Relaxed structures: P4/nmm AgLaOS(001) on Cm B4C(010)

7 cells of AgLaOS(001) on 3 of B4C(010), with [210] along [100]; the film is strained by +4.7% and −3.6% in the plane and −0.3% along its normal. The learned potential PET-MAD placed the film on the substrate, for up to three pairs of terminations. DFT then relaxed up to 6 Å on each side of the interface, with the rest of the substrate held and the rest of the film rigid, and the same atoms of each slab alone.

The interface (28 Ag, 216 B, 54 C, 28 La, 28 O and 28 S atoms), relaxed in r2SCAN+rVV10:
382
Lattice="-4.2107 7.6664 0 -10.9132 -7.6664 0 0 0 48" pbc="T T F"
B -12.95 -2.794 6.748
B -7.909 -2.794 6.748
B -11.545 -1.964 6.741
B -6.504 -1.964 6.741
B -7.078 4.873 6.748
B -5.673 5.702 6.741
B -11.546 -3.498 7.275
B -6.505 -3.498 7.275
B -12.943 -1.258 7.284
B -7.902 -1.258 7.284
B -2.861 -1.258 7.284
B -5.674 4.168 7.275
B -11.825 1.477 7.802
B -6.783 1.477 7.802
B -1.742 1.477 7.802
B -11.396 -0.844 8.036
B -6.355 -0.844 8.036
B -1.313 -0.844 8.036
B -8.017 -3.903 8.051
B -10.451 -2.394 8.061
C -8.855 -2.364 8.081
B -5.41 -2.394 8.061
C -3.813 -2.364 8.081
B -7.187 3.763 8.051
B -2.145 3.763 8.051
B -4.579 5.272 8.061
C -2.983 5.303 8.081
C -8.639 -5.278 8.155
C -10.816 0.559 8.163
C -5.774 0.559 8.163
C -0.733 0.559 8.163
C -7.809 2.388 8.155
C -2.768 2.388 8.155
B -11.49 -3.657 8.997
B -6.448 -3.657 8.997
B -12.983 -1.081 8.994
B -7.942 -1.081 8.994
B -2.901 -1.081 8.994
B -5.618 4.009 8.997
B -10.872 -6.647 9.411
B -9.38 -5.758 9.419
B -10.041 1.019 9.411
B -5 1.019 9.411
B -8.55 1.908 9.419
B -3.508 1.908 9.419
B -12.995 -2.82 9.5
B -7.953 -2.82 9.5
B -11.478 -1.906 9.484
B -6.437 -1.906 9.484
B -7.123 4.847 9.5
B -5.606 5.761 9.484
B -10.876 -4.943 9.969
B -13.601 0.198 9.961
B -8.56 0.198 9.961
B -3.519 0.198 9.961
B -10.046 2.723 9.969
B -5.004 2.723 9.969
B -9.342 -4.74 10.854
C -8.658 -3.285 10.861
B -9.738 -2.349 10.904
B -4.697 -2.349 10.904
C -10.812 -1.406 10.854
C -5.771 -1.406 10.854
B -10.086 0.007 10.858
B -5.045 0.007 10.858
B -0.004 0.007 10.858
B -12.582 1.413 10.86
B -7.541 1.413 10.86
B -2.5 1.413 10.86
C -10.943 1.499 10.866
C -5.901 1.499 10.866
C -0.86 1.499 10.866
B -8.512 2.926 10.854
B -3.47 2.926 10.854
C -7.828 4.381 10.861
C -2.786 4.381 10.861
B -3.867 5.317 10.904
C -4.94 6.26 10.854
B -10.883 -4.933 11.758
B -13.594 0.189 11.766
B -8.553 0.189 11.766
B -3.511 0.189 11.766
B -10.053 2.734 11.758
B -5.011 2.734 11.758
B -12.98 -2.817 12.217
B -7.939 -2.817 12.217
B -11.483 -1.911 12.231
B -6.441 -1.911 12.231
B -7.108 4.849 12.217
B -5.611 5.756 12.231
B -10.874 -6.65 12.294
B -9.377 -5.744 12.28
B -10.044 1.016 12.294
B -5.003 1.016 12.294
B -8.547 1.923 12.28
B -3.506 1.923 12.28
B -11.489 -3.645 12.745
B -6.447 -3.645 12.745
B -5.617 4.022 12.745
B -12.989 -1.1 12.753
B -7.947 -1.1 12.753
B -2.906 -1.1 12.753
C -8.718 -5.231 13.653
B -7.978 -3.835 13.653
B -10.486 -2.415 13.653
B -5.445 -2.415 13.653
C -8.833 -2.328 13.653
C -3.792 -2.328 13.653
B -11.45 -0.895 13.653
B -6.409 -0.895 13.653
B -1.368 -0.895 13.653
C -10.776 0.557 13.653
C -5.735 0.557 13.653
C -0.693 0.557 13.653
B -11.865 1.486 13.653
B -6.824 1.486 13.653
B -1.782 1.486 13.653
C -7.887 2.435 13.653
C -2.846 2.435 13.653
B -7.147 3.832 13.653
B -2.106 3.832 13.653
B -4.614 5.252 13.653
C -2.962 5.339 13.653
B -11.489 -3.645 14.562
B -6.447 -3.645 14.562
B -12.989 -1.1 14.554
B -7.947 -1.1 14.554
B -2.906 -1.1 14.554
B -5.617 4.022 14.562
B -10.874 -6.65 15.013
B -9.377 -5.744 15.027
B -10.044 1.016 15.013
B -5.003 1.016 15.013
B -8.547 1.923 15.027
B -3.506 1.923 15.027
B -12.98 -2.817 15.09
B -7.939 -2.817 15.09
B -11.483 -1.911 15.076
B -6.441 -1.911 15.076
B -7.108 4.849 15.09
B -5.611 5.756 15.076
B -10.883 -4.933 15.549
B -13.594 0.189 15.54
B -8.553 0.189 15.54
B -3.511 0.189 15.54
B -10.053 2.734 15.549
B -5.011 2.734 15.549
B -9.345 -4.728 16.449
C -8.671 -3.277 16.449
B -9.759 -2.347 16.449
B -4.718 -2.347 16.449
C -10.823 -1.398 16.449
C -5.782 -1.398 16.449
B -10.083 -0.002 16.449
B -5.042 -0.002 16.449
B -12.591 1.418 16.449
B -7.55 1.418 16.449
B -2.509 1.418 16.449
C -10.939 1.506 16.449
C -5.897 1.506 16.449
C -0.856 1.506 16.449
B -8.514 2.938 16.449
B -3.473 2.938 16.449
C -7.84 4.39 16.449
C -2.799 4.39 16.449
B -3.888 5.319 16.449
C -4.951 6.268 16.449
B -4.211 7.665 16.449
B -10.883 -4.933 17.349
B -10.053 2.734 17.349
B -5.011 2.734 17.349
B -13.594 0.189 17.358
B -8.553 0.189 17.358
B -3.511 0.189 17.358
B -12.98 -2.817 17.809
B -7.939 -2.817 17.809
B -11.483 -1.911 17.823
B -6.441 -1.911 17.823
B -7.108 4.849 17.809
B -5.611 5.756 17.823
B -10.874 -6.65 17.886
B -9.377 -5.744 17.872
B -10.044 1.016 17.886
B -5.003 1.016 17.886
B -8.547 1.923 17.872
B -3.506 1.923 17.872
B -11.489 -3.645 18.336
B -6.447 -3.645 18.336
B -12.989 -1.1 18.345
B -7.947 -1.1 18.345
B -2.906 -1.1 18.345
B -5.617 4.022 18.336
B -7.98 -3.835 19.241
B -5.442 -2.422 19.243
C -8.842 -2.322 19.237
C -3.786 -2.32 19.236
B -6.419 -0.906 19.235
C -5.738 0.533 19.213
B -6.809 1.485 19.207
C -7.868 2.44 19.209
B -7.134 3.84 19.233
C -8.734 -5.221 19.254
B -13.021 -3.823 19.262
B -10.494 -2.412 19.267
B -11.464 -0.897 19.258
B -1.355 -0.899 19.252
C -10.792 0.562 19.25
C -0.679 0.558 19.262
B -11.891 1.484 19.251
B -1.771 1.49 19.264
C -2.84 2.436 19.255
B -4.605 5.248 19.254
C -2.965 5.344 19.252
B -6.457 -3.641 20.144
B -7.959 -1.111 20.121
B -2.88 -1.106 20.131
B -5.607 4.015 20.146
B -11.504 -3.629 20.184
B -13 -1.098 20.158
B -4.995 0.973 20.547
B -8.534 1.916 20.545
B -10.874 -6.645 20.636
B -9.376 -5.709 20.643
B -10.062 1.045 20.602
B -3.501 1.905 20.625
B -13.014 -2.826 20.736
B -7.964 -2.806 20.673
B -11.502 -1.891 20.714
B -6.449 -1.942 20.659
B -7.079 4.858 20.664
B -5.577 5.756 20.704
B -8.579 0.188 21.081
B -3.498 0.171 21.1
B -10.033 2.75 21.122
B -5.035 2.673 21.109
B -10.901 -4.93 21.177
B -13.577 0.226 21.153
C -8.801 -3.203 21.938
C -5.719 -1.468 21.94
B -7.514 1.384 21.905
C -5.91 1.384 21.909
B -8.429 2.944 21.936
C -7.851 4.378 21.902
C -10.856 -1.313 22.042
B -5.048 -0.095 21.951
C -2.894 4.341 22.021
B -9.351 -4.661 22.078
B -15.105 -0.025 22.101
B -10.116 0.048 22.085
B -2.527 1.391 22.09
B -12.56 1.521 22.077
C -0.864 1.468 22.083
C -10.915 1.574 22.072
B -3.545 2.908 22.092
C -4.926 6.267 22.066
B -4.624 -2.336 22.316
B -9.781 -2.247 22.405
B -3.905 5.294 22.368
B -8.514 0.276 22.836
B -3.543 0.172 22.862
B -13.523 0.313 22.919
B -5.138 2.518 22.868
B -9.904 2.687 22.885
B -10.934 -5.006 22.955
B -8.412 1.927 23.303
B -5.112 0.809 23.416
B -9.353 -5.664 23.547
Ag -7.558 -1.693 23.494
B -10.828 -6.69 23.598
B -9.872 1.069 23.592
B -3.666 1.805 23.552
Ag -2.309 -1.454 23.722
Ag -12.227 -1.244 23.744
Ag -12.625 -3.906 23.918
Ag -6.545 3.503 24.091
Ag -5.443 -3.252 24.233
Ag -10.218 -2.956 24.526
S -6.02 -0.002 24.872
S -8.762 -4.816 25.165
S -0.57 0.32 25.243
S -10.227 0.847 25.41
S -3.488 2.371 25.359
S -7.693 4.643 25.857
S -12.486 -2.089 26.012
La -12.052 -4.834 27.13
La -3.673 -0.366 27.092
La -12.954 0.611 27.094
La -7.057 1.805 27.112
La -4.489 5.05 27.099
La -6.207 -3.788 27.186
La -9.647 -1.493 27.209
O -7.882 -2.625 28.286
O -8.29 0.127 28.28
O -5.381 0.678 28.312
O -2.418 1.214 28.337
O -11.666 2.291 28.328
O -5.78 3.402 28.313
O -6.192 6.159 28.336
O -10.375 -5.916 28.375
O -10.784 -3.182 28.409
O -4.995 -2.057 28.371
O -14.234 -0.993 28.373
O -8.758 2.838 28.409
O -2.889 3.924 28.395
O -11.229 -0.413 28.457
La -9.144 -4.265 29.584
La -12.508 -2.075 29.584
La -6.628 -0.979 29.584
La -0.748 0.116 29.584
La -9.992 1.211 29.584
La -4.111 2.306 29.584
La -7.475 4.497 29.584
S -12.082 -4.816 31.127
S -6.202 -3.721 31.127
S -9.566 -1.531 31.127
S -3.685 -0.436 31.127
S -12.929 0.66 31.127
S -7.049 1.755 31.127
S -4.533 5.04 31.127
Ag -10.827 -3.169 32.845
Ag -4.947 -2.074 32.845
Ag -14.191 -0.978 32.845
Ag -8.31 0.117 32.845
Ag -2.43 1.212 32.845
Ag -11.674 2.307 32.845
Ag -5.794 3.402 32.845
Ag -10.401 -5.906 32.863
Ag -7.885 -2.62 32.863
Ag -11.248 -0.43 32.863
Ag -5.368 0.666 32.863
Ag -8.732 2.856 32.863
Ag -2.852 3.951 32.863
Ag -6.215 6.142 32.863
S -9.141 -4.268 34.58
S -12.505 -2.077 34.58
S -6.625 -0.982 34.58
S -0.745 0.113 34.58
S -9.988 1.208 34.58
S -4.108 2.304 34.58
S -7.472 4.494 34.58
La -12.086 -4.816 36.126
La -6.205 -3.72 36.126
La -9.569 -1.53 36.126
La -3.689 -0.435 36.126
La -12.933 0.66 36.126
La -7.053 1.756 36.126
La -4.536 5.041 36.126
O -10.404 -5.91 37.359
O -10.828 -3.173 37.359
O -7.887 -2.625 37.359
O -4.948 -2.078 37.359
O -14.192 -0.983 37.359
O -11.251 -0.434 37.359
O -8.311 0.112 37.359
O -5.371 0.661 37.359
O -2.431 1.208 37.359
O -11.675 2.303 37.359
O -8.734 2.851 37.359
O -5.795 3.398 37.359
O -2.854 3.946 37.359
O -6.218 6.137 37.359
La -9.143 -4.265 38.551
La -12.507 -2.074 38.551
La -6.627 -0.979 38.551
La -0.747 0.116 38.551
La -9.991 1.211 38.551
La -4.111 2.307 38.551
La -7.474 4.497 38.551
S -12.09 -4.817 40.236
S -6.21 -3.722 40.236
S -9.574 -1.531 40.236
S -3.694 -0.436 40.236
S -12.937 0.659 40.236
S -7.057 1.754 40.236
S -4.541 5.04 40.236
Ag -10.824 -3.179 41.356
Ag -4.944 -2.083 41.356
Ag -14.188 -0.988 41.356
Ag -8.308 0.107 41.356
Ag -2.428 1.202 41.356
Ag -11.671 2.297 41.356
Ag -5.791 3.393 41.356

The strained slab of P4/nmm AgLaOS(001) alone (28 Ag, 28 La, 28 O and 28 S atoms), relaxed in r2SCAN+rVV10:
112
Lattice="-4.2107 7.6664 0 -10.9132 -7.6664 0 0 0 32" pbc="T T F"
S -7.373 4.667 6.856
Ag -5.687 3.416 7.939
Ag -11.731 0.869 7.951
Ag -8.624 3.109 8.087
Ag -6.169 6.265 8.104
Ag -10.676 -3.212 8.246
Ag -7.693 -2.756 8.319
Ag -2.798 4.267 8.305
S -8.963 -4.772 8.655
S -12.272 -1.524 8.672
S -9.717 1.419 9.341
S -4.01 2.408 9.268
S -6.522 -1.027 9.451
S -0.792 0.058 9.535
La -12.125 -4.891 10.917
La -9.531 -1.462 10.907
La -3.704 -0.398 10.889
La -12.988 0.65 10.907
La -7.062 1.673 10.894
La -6.222 -3.724 10.97
La -4.55 5.069 10.964
O -10.829 -3.175 12.011
O -4.913 -2.089 12.127
O -11.251 -0.426 12.112
O -11.723 2.298 12.129
O -8.712 2.844 12.149
O -5.829 3.4 12.066
O -2.834 3.955 12.147
O -10.426 -5.917 12.157
O -7.935 -2.631 12.177
O -14.166 -0.993 12.166
O -8.319 0.113 12.184
O -5.365 0.661 12.164
O -2.469 1.214 12.177
O -6.269 6.126 12.162
La -9.157 -4.271 13.362
La -12.521 -2.081 13.362
La -6.641 -0.986 13.362
La -0.76 0.11 13.362
La -10.004 1.205 13.362
La -4.124 2.3 13.362
La -7.488 4.49 13.362
S -12.095 -4.823 14.905
S -6.215 -3.727 14.905
S -9.578 -1.537 14.905
S -3.698 -0.442 14.905
S -12.942 0.653 14.905
S -7.062 1.749 14.905
S -4.545 5.034 14.905
Ag -10.414 -5.912 16.641
Ag -10.839 -3.175 16.623
Ag -7.897 -2.626 16.641
Ag -4.959 -2.08 16.623
Ag -14.203 -0.985 16.623
Ag -11.261 -0.436 16.641
Ag -8.323 0.111 16.623
Ag -5.381 0.659 16.641
Ag -2.443 1.206 16.623
Ag -11.687 2.301 16.623
Ag -8.745 2.85 16.641
Ag -5.807 3.396 16.623
Ag -2.864 3.945 16.641
Ag -6.228 6.135 16.641
S -9.154 -4.274 18.358
S -12.517 -2.083 18.358
S -6.637 -0.988 18.358
S -0.757 0.107 18.358
S -10.001 1.202 18.358
S -4.121 2.297 18.358
S -7.484 4.488 18.358
La -12.098 -4.822 19.904
La -6.218 -3.727 19.904
La -9.582 -1.536 19.904
La -3.702 -0.441 19.904
La -12.945 0.654 19.904
La -7.065 1.749 19.904
La -4.549 5.035 19.904
O -10.416 -5.917 21.137
O -10.841 -3.179 21.137
O -7.9 -2.631 21.137
O -4.96 -2.084 21.137
O -14.204 -0.989 21.137
O -11.264 -0.441 21.137
O -8.324 0.106 21.137
O -5.383 0.655 21.137
O -2.444 1.201 21.137
O -11.688 2.297 21.137
O -8.747 2.845 21.137
O -5.808 3.392 21.137
O -2.867 3.94 21.137
O -6.23 6.131 21.137
La -9.156 -4.271 22.329
La -12.52 -2.08 22.329
La -6.64 -0.985 22.329
La -0.76 0.11 22.329
La -10.003 1.205 22.329
La -4.123 2.3 22.329
La -7.487 4.491 22.329
S -12.103 -4.823 24.014
S -6.223 -3.728 24.014
S -9.586 -1.537 24.014
S -3.706 -0.442 24.014
S -12.95 0.653 24.014
S -7.07 1.748 24.014
S -4.553 5.034 24.014
Ag -10.837 -3.185 25.134
Ag -4.957 -2.09 25.134
Ag -14.2 -0.994 25.134
Ag -8.32 0.101 25.134
Ag -2.44 1.196 25.134
Ag -11.684 2.291 25.134
Ag -5.804 3.386 25.134

The interface (28 Ag, 216 B, 54 C, 28 La, 28 O and 28 S atoms), relaxed in r2SCAN+rVV10:
382
Lattice="-4.2107 7.6664 0 -10.9132 -7.6664 0 0 0 48" pbc="T T F"
B -13.189 0.155 6.538
B -8.148 0.155 6.538
B -3.107 0.155 6.538
B -9.268 -6 6.787
B -8.437 1.666 6.787
B -3.396 1.666 6.787
B -10.441 -7.148 7.167
B -9.61 0.518 7.167
B -4.569 0.518 7.167
B -13.008 -1.323 7.28
B -7.966 -1.323 7.28
B -2.925 -1.323 7.28
B -12.078 1.213 7.631
B -7.037 1.213 7.631
B -1.996 1.213 7.631
C -8.681 -5.173 7.932
C -7.85 2.494 7.932
C -2.809 2.494 7.932
C -10.808 0.466 8.023
C -5.767 0.466 8.023
C -0.726 0.466 8.023
B -8.012 -3.769 8.087
C -8.864 -2.376 8.084
C -3.822 -2.376 8.084
B -11.478 -1.01 8.076
B -6.437 -1.01 8.076
B -7.182 3.897 8.087
B -2.14 3.897 8.087
C -2.992 5.29 8.084
B -5.606 6.657 8.076
B -10.519 -2.452 8.197
B -5.477 -2.452 8.197
B -4.647 5.214 8.197
B -11.523 -3.641 8.961
B -6.482 -3.641 8.961
B -12.99 -1.131 9.032
B -7.948 -1.131 9.032
B -2.907 -1.131 9.032
B -5.651 4.025 8.961
B -10.9 -6.654 9.381
B -9.35 -5.713 9.371
B -10.07 1.012 9.381
B -5.028 1.012 9.381
B -8.519 1.953 9.371
B -3.478 1.953 9.371
B -12.992 -2.816 9.54
B -7.951 -2.816 9.54
B -11.523 -1.926 9.548
B -6.482 -1.926 9.548
B -7.12 4.85 9.54
B -5.651 5.741 9.548
B -10.898 -4.936 9.902
B -13.591 0.205 9.918
B -8.549 0.205 9.918
B -3.508 0.205 9.918
B -10.067 2.73 9.902
B -5.026 2.73 9.902
B -10.919 -7.652 10.828
B -9.344 -4.74 10.824
B -10.089 0.014 10.828
B -5.047 0.014 10.828
B -12.58 1.423 10.808
B -7.539 1.423 10.808
B -2.498 1.423 10.808
C -10.943 1.492 10.808
C -5.902 1.492 10.808
C -0.86 1.492 10.808
B -8.513 2.927 10.824
B -3.472 2.927 10.824
C -8.681 -3.299 10.866
B -9.756 -2.356 10.868
B -4.714 -2.356 10.868
C -10.805 -1.384 10.857
C -5.764 -1.384 10.857
C -7.85 4.367 10.866
C -2.809 4.367 10.866
B -3.884 5.31 10.868
C -4.933 6.282 10.857
B -10.883 -4.933 11.726
B -13.594 0.189 11.735
B -8.553 0.189 11.735
B -3.511 0.189 11.735
B -10.053 2.734 11.726
B -5.011 2.734 11.726
B -9.377 -5.744 12.249
B -12.98 -2.817 12.186
B -7.939 -2.817 12.186
B -11.483 -1.911 12.199
B -6.441 -1.911 12.199
B -8.547 1.923 12.249
B -3.506 1.923 12.249
B -7.108 4.849 12.186
B -5.611 5.756 12.199
B -10.874 -6.65 12.263
B -10.044 1.016 12.263
B -5.003 1.016 12.263
B -11.489 -3.645 12.713
B -6.447 -3.645 12.713
B -12.989 -1.1 12.722
B -7.947 -1.1 12.722
B -2.906 -1.1 12.722
B -5.617 4.022 12.713
C -8.718 -5.231 13.622
B -7.978 -3.835 13.622
B -10.486 -2.415 13.622
B -5.445 -2.415 13.622
C -8.833 -2.328 13.622
C -3.792 -2.328 13.622
B -11.45 -0.895 13.622
B -6.409 -0.895 13.622
B -1.368 -0.895 13.622
C -10.776 0.557 13.622
C -5.735 0.557 13.622
C -0.693 0.557 13.622
B -11.865 1.486 13.622
B -6.824 1.486 13.622
B -1.782 1.486 13.622
C -7.887 2.435 13.622
C -2.846 2.435 13.622
B -7.147 3.832 13.622
B -2.106 3.832 13.622
B -4.614 5.252 13.622
C -2.962 5.339 13.622
B -11.489 -3.645 14.531
B -6.447 -3.645 14.531
B -12.989 -1.1 14.522
B -7.947 -1.1 14.522
B -2.906 -1.1 14.522
B -5.617 4.022 14.531
B -10.874 -6.65 14.981
B -9.377 -5.744 14.995
B -11.483 -1.911 15.044
B -6.441 -1.911 15.044
B -10.044 1.016 14.981
B -5.003 1.016 14.981
B -8.547 1.923 14.995
B -3.506 1.923 14.995
B -5.611 5.756 15.044
B -12.98 -2.817 15.058
B -7.939 -2.817 15.058
B -7.108 4.849 15.058
B -10.883 -4.933 15.517
B -13.594 0.189 15.509
B -8.553 0.189 15.509
B -3.511 0.189 15.509
B -10.053 2.734 15.517
B -5.011 2.734 15.517
B -9.345 -4.728 16.418
C -8.671 -3.277 16.418
B -9.759 -2.347 16.418
B -4.718 -2.347 16.418
C -10.823 -1.398 16.418
C -5.782 -1.398 16.418
B -10.083 -0.002 16.418
B -5.042 -0.002 16.418
B -12.591 1.418 16.418
B -7.55 1.418 16.418
B -2.509 1.418 16.418
C -10.939 1.506 16.418
C -5.897 1.506 16.418
C -0.856 1.506 16.418
B -8.514 2.938 16.418
B -3.473 2.938 16.418
C -7.84 4.39 16.418
C -2.799 4.39 16.418
B -3.888 5.319 16.418
C -4.951 6.268 16.418
B -4.211 7.665 16.418
B -10.883 -4.933 17.318
B -13.594 0.189 17.326
B -8.553 0.189 17.326
B -3.511 0.189 17.326
B -10.053 2.734 17.318
B -5.011 2.734 17.318
B -9.377 -5.744 17.84
B -12.98 -2.817 17.777
B -7.939 -2.817 17.777
B -11.483 -1.911 17.791
B -6.441 -1.911 17.791
B -8.547 1.923 17.84
B -3.506 1.923 17.84
B -7.108 4.849 17.777
B -5.611 5.756 17.791
B -10.874 -6.65 17.854
B -10.044 1.016 17.854
B -5.003 1.016 17.854
B -11.489 -3.645 18.305
B -6.447 -3.645 18.305
B -12.989 -1.1 18.313
B -7.947 -1.1 18.313
B -2.906 -1.1 18.313
B -5.617 4.022 18.305
C -8.703 -5.214 19.198
B -13.015 -3.819 19.215
B -7.976 -3.817 19.223
B -10.483 -2.396 19.223
B -5.439 -2.406 19.239
C -8.837 -2.318 19.228
C -3.792 -2.334 19.246
B -11.461 -0.896 19.211
B -6.417 -0.905 19.226
B -1.372 -0.913 19.212
C -5.762 0.541 19.164
C -0.712 0.534 19.169
C -10.788 0.55 19.188
B -11.874 1.48 19.192
B -6.847 1.475 19.184
B -1.802 1.463 19.172
C -2.825 2.45 19.185
C -7.881 2.452 19.206
B -7.147 3.85 19.244
B -4.611 5.248 19.224
C -2.963 5.335 19.23
B -11.486 -3.606 20.105
B -6.446 -3.615 20.123
B -13.001 -1.109 20.13
B -7.958 -1.095 20.144
B -2.909 -1.125 20.125
B -5.618 4.036 20.147
B -10.889 -6.646 20.482
B -9.407 -5.752 20.518
B -10.051 1.034 20.52
B -4.989 0.998 20.459
B -8.564 1.917 20.547
B -3.519 1.875 20.494
B -12.988 -2.821 20.67
B -7.974 -2.804 20.674
B -11.469 -1.875 20.651
B -6.419 -1.892 20.691
B -7.132 4.851 20.745
B -5.571 5.765 20.66
B -10.883 -4.94 20.982
B -13.625 0.202 21.047
B -3.549 0.159 21.027
B -10.025 2.736 21.02
B -4.997 2.683 21.021
B -8.592 0.206 21.08
B -2.526 1.322 21.845
B -5.096 0.041 21.9
B -0.063 0.053 21.933
B -12.628 1.4 21.881
B -7.541 1.44 21.901
C -5.912 1.447 21.89
C -0.921 1.473 21.87
B -3.452 2.808 21.934
B -9.416 -4.804 21.976
C -10.791 -1.378 22.035
B -10.129 0.058 21.98
C -11.004 1.496 21.952
B -8.518 2.875 22.049
C -4.84 6.285 22.025
C -8.672 -3.335 22.061
C -5.78 -1.329 22.132
C -2.71 4.252 22.053
C -7.864 4.407 22.15
B -4.002 5.033 22.453
B -9.877 -2.564 22.644
B -4.984 -2.592 22.562
B -11.046 -5.027 22.698
B -10.225 2.746 22.743
B -5.014 2.431 22.77
B -7.441 -3.464 22.929
B -12.38 -3.509 23.025
B -11.348 -2.204 23.251
B -5.385 5.465 23.251
B -5.233 3.93 23.38
B -6.97 4.5 23.44
B -6.334 -1.848 23.483
B -6.067 -3.517 23.635
Ag -9.832 -6.722 23.792
B -10.933 -3.668 23.849
Ag -8.675 0.983 23.793
Ag -3.208 1.672 24.012
Ag -11.453 -0.288 24.442
Ag -2.329 -0.959 24.678
Ag -3.62 4.701 24.76
Ag -8.492 -2.315 24.873
S -6.649 -0.703 25.014
S -7.619 4.526 25.251
S -10.04 -4.061 25.524
S -0.99 0.807 25.511
S -10.187 1.359 25.849
S -12.982 -1.547 25.989
S -4.367 2.554 26.072
La -6.564 -3.423 27.294
La -7.445 2.091 27.318
La -12.543 -4.467 27.358
La -10.052 -1.176 27.435
La -4.096 -0.052 27.372
La -13.378 1.007 27.373
La -4.942 5.387 27.418
O -7.859 -4.999 28.516
O -8.266 -2.296 28.501
O -5.355 -1.759 28.472
O -9.112 3.196 28.541
O -10.817 -5.549 28.607
O -11.239 -2.834 28.628
O -2.445 -1.198 28.56
O -14.637 -0.618 28.617
O -8.685 0.448 28.606
O -5.811 0.971 28.584
O -2.836 1.524 28.648
O -6.245 3.734 28.576
O -11.679 -0.065 28.68
O -3.286 4.298 28.666
La -9.56 -3.926 29.813
La -12.924 -1.735 29.813
La -7.044 -0.64 29.813
La -1.164 0.455 29.813
La -10.407 1.55 29.813
La -4.527 2.646 29.813
La -7.891 4.836 29.813
S -12.498 -4.477 31.356
S -6.618 -3.382 31.356
S -9.981 -1.192 31.356
S -4.101 -0.096 31.356
S -13.345 0.999 31.356
S -7.465 2.094 31.356
S -4.948 5.38 31.356
Ag -10.817 -5.566 33.092
Ag -7.879 -5.02 33.075
Ag -11.243 -2.83 33.075
Ag -8.301 -2.281 33.092
Ag -5.363 -1.734 33.075
Ag -2.421 -1.186 33.092
Ag -14.606 -0.639 33.075
Ag -11.664 -0.09 33.092
Ag -8.726 0.456 33.075
Ag -5.784 1.005 33.092
Ag -2.846 1.551 33.075
Ag -9.148 3.195 33.092
Ag -6.21 3.742 33.075
Ag -3.268 4.29 33.092
S -9.557 -3.928 34.809
S -12.921 -1.738 34.809
S -7.041 -0.643 34.809
S -1.16 0.453 34.809
S -10.404 1.548 34.809
S -4.524 2.643 34.809
S -7.888 4.833 34.809
La -12.502 -4.476 36.355
La -6.621 -3.381 36.355
La -9.985 -1.191 36.355
La -4.105 -0.095 36.355
La -13.349 1 36.355
La -7.468 2.095 36.355
La -4.952 5.381 36.355
O -10.82 -5.571 37.589
O -7.88 -5.024 37.588
O -11.244 -2.834 37.588
O -8.303 -2.286 37.589
O -5.364 -1.739 37.588
O -2.423 -1.19 37.589
O -14.607 -0.644 37.588
O -11.667 -0.095 37.589
O -8.727 0.452 37.588
O -5.787 1 37.589
O -2.847 1.547 37.588
O -9.15 3.19 37.589
O -6.211 3.737 37.588
O -3.27 4.286 37.589
La -9.559 -3.925 38.78
La -12.923 -1.735 38.78
La -7.043 -0.64 38.78
La -1.163 0.455 38.78
La -10.407 1.551 38.78
La -4.526 2.646 38.78
La -7.89 4.836 38.78
S -12.506 -4.478 40.465
S -6.626 -3.382 40.465
S -9.99 -1.192 40.465
S -4.109 -0.097 40.465
S -13.353 0.998 40.465
S -7.473 2.094 40.465
S -4.957 5.379 40.465
Ag -7.877 -5.03 41.585
Ag -11.24 -2.839 41.585
Ag -5.36 -1.744 41.585
Ag -14.604 -0.649 41.585
Ag -8.724 0.446 41.585
Ag -2.844 1.542 41.585
Ag -6.207 3.732 41.585
